Relaxed point defects in Ba2CdAs2 (Ibam)

Each is one defect in a periodic cell, named by the atoms that it adds and removes. Nearby atoms may have rearranged, and its site needn't be the most stable one. Unless it was free, the lattice is the bulk crystal's, which may come from another functional.

One Cd vacancy (As24Ba24Cd11), relaxed in r2SCAN+rVV10:
59
Lattice="-6.7696 -10.6584 3.3578 0 -21.3167 6.7155 0 0 13.431" pbc="T T T"
As -5.152 -9.118 3.212
Ba -1.866 -9.335 3.327
As -1.478 -5.479 3.339
Cd 0 -0.005 5.071
Ba -5.005 -8.691 6.501
Ba -1.929 -4.873 6.647
As -5.197 -19.283 6.712
As -1.478 -15.838 6.735
Ba -4.812 -15.519 6.744
Ba -1.866 -11.981 6.746
As -1.567 -8.612 6.692
Ba -1.756 -19.339 6.922
As -5.152 -12.199 6.861
Cd -6.766 -24.887 8.419
Cd -6.766 -17.746 8.37
Cd -0.02 -7.077 8.397
Ba -1.756 -23.294 9.866
Ba -4.812 -27.115 10.044
As -5.197 -23.35 10.076
Ba -4.893 -19.97 10.092
Ba -1.905 -16.494 10.098
As -5.246 -16.231 10.089
Ba -4.845 -12.908 10.1
As -1.5 -12.656 10.062
Ba -1.919 -9.319 10.055
As -5.25 -9.114 10.087
As -1.554 -5.581 10.083
As -1.607 -19.789 10.218
Cd -0.003 -14.215 11.728
Cd -6.751 -24.92 11.754
Cd -0.003 -7.101 11.777
As -5.26 -26.485 13.433
As -1.528 -22.874 13.443
Ba -4.859 -22.636 13.4
As -5.275 -19.307 13.445
As -1.554 -15.736 13.422
As -5.25 -12.202 13.417
Ba -1.919 -11.998 13.45
As -1.5 -8.661 13.443
Ba -4.845 -8.408 13.404
Ba -1.905 -4.823 13.406
Ba -1.936 -19.071 13.46
Ba -4.892 -15.493 13.496
Cd -0.009 -21.317 15.11
Cd -0.02 -14.239 15.107
Ba -4.892 -27.14 16.724
Ba -1.936 -23.563 16.76
As -5.275 -23.326 16.775
Ba -4.859 -19.998 16.819
As -1.528 -19.759 16.776
As -5.26 -16.149 16.787
As -1.567 -12.705 16.812
Ba -1.929 -16.444 16.857
Ba -5.005 -12.625 17.004
Cd 0 -21.312 18.434
Cd -6.751 -17.714 18.465
As -1.607 -22.845 20.002
As -5.246 -26.403 20.131
Ba -4.893 -22.663 20.128
